Tetragonal AuAlI4 from first principles

AuAlI4 was built from CuAlI4 (I-4; itself a constructed crystal) by replacing Cu by Au.

How was it computed?
Structure relaxed by r2SCAN in our DFT code. Relaxed separately: the hybrid HSE06 (our DFT code) and PBEsol (our DFT code).

Computing times, on virtual CPUs of a shared AMD EPYC server
Method | k-points | One run
r2SCAN (our DFT code) | 5×5×5 | 56 s on 1 CPU
PBEsol (our DFT code) | 5×5×5 | 33 s on 1 CPU
r2SCAN+D3(BJ) (GPAW) | 5×5×5 | not given
DD-RSH-CAM (our DFT code) | 3×3×3 | 75 s on 1 CPU
HSE06 (our DFT code) | 3×3×3 | 67 s on 1 CPU
One run is the wall time to compute the 6-atom cell from scratch, at fixed geometry with those k-points, plus any analysis of its bands, orbitals and charges, which differs between methods. One run of DD-RSH-CAM (our DFT code) leaves out the run for its permittivity. Semilocal runs correct the energies, forces and stresses of HSE06 (our DFT code) for a coarse k-mesh, and a single run's time leaves them out.

Spin-orbit coupling is left out of the properties listed below, though the crystal holds I. The formation energy's elemental references include the I2 molecule. The HSE06 k-mesh is coarse, which can put its gap about 0.05 eV off.

Where are the atoms?
data_AuAlI4
_symmetry_space_group_name_H-M 'I-4'
_symmetry_Int_Tables_number 82
_cell_length_a 6.395
_cell_length_b 6.395
_cell_length_c 11.695
_cell_angle_alpha 90
_cell_angle_beta 90
_cell_angle_gamma 90
loop_
_atom_site_label
_atom_site_fract_x
_atom_site_fract_y
_atom_site_fract_z
Al1 0.5 0 0.25
Au1 0 0 0
I1 0.2532 0.2236 0.3717

What does the calculation predict?
Property | Method and value
Band gap (eV) | r2SCAN gives 2.80, HSE06 gives 3.45, PBEsol gives 2.31
Formation energy (eV/atom) | r2SCAN gives −0.678, HSE06 gives −0.651, PBEsol gives −0.612
Volume per atom (Å³) | r2SCAN gives 39.86, HSE06 gives 42.10, PBEsol gives 37.39
Bulk modulus (GPa) | HSE06 gives 6, PBEsol gives 9

In r2SCAN the valence edge is mainly I p and Au d. The machine-learned potential PET-OMAD-S+D3(BJ) disagrees on the volume per atom, giving 33.47 Å³. N12 in the program VASP disagrees on the formation energy, giving −0.413 eV/atom.

What is known of its stability?
At 0 K, r2SCAN finds a vibration that is very soft or unstable, though local-orbital LDA in the program SIESTA finds no imaginary vibration at the zone centre.